Relaxed structures: Fm-3m TaN(100) on Fm-3m TiC(100)

1 cell of TaN(100) on 1 of TiC(100), with [01-1] along [011]; the film is strained by −1.4% and −1.4% in the plane and +1.0% along its normal. The learned potential PET-MAD placed the film on the substrate, for up to three pairs of terminations. DFT then relaxed up to 6 Å on each side of the interface, with the rest of the substrate held and the rest of the film rigid, and the same atoms of each slab alone.

The strained slab of Fm-3m TaN(100) alone (6 N and 6 Ta atoms), relaxed in r2SCAN+rVV10:
12
Lattice="3.0589 0 0 0 3.0589 0 0 0 25.6" pbc="T T F"
N 0.258 0.18 6.93
Ta 1.791 1.71 7.331
Ta 0.229 0.172 9.26
N 1.758 1.701 9.504
N 0.263 0.215 11.474
Ta 1.808 1.754 11.85
Ta 3.048 0.006 13.803
N 1.515 1.534 14.058
N 0.021 0.019 16.048
Ta 1.55 1.546 16.313
Ta 0.001 0 18.247
N 1.531 1.532 18.621
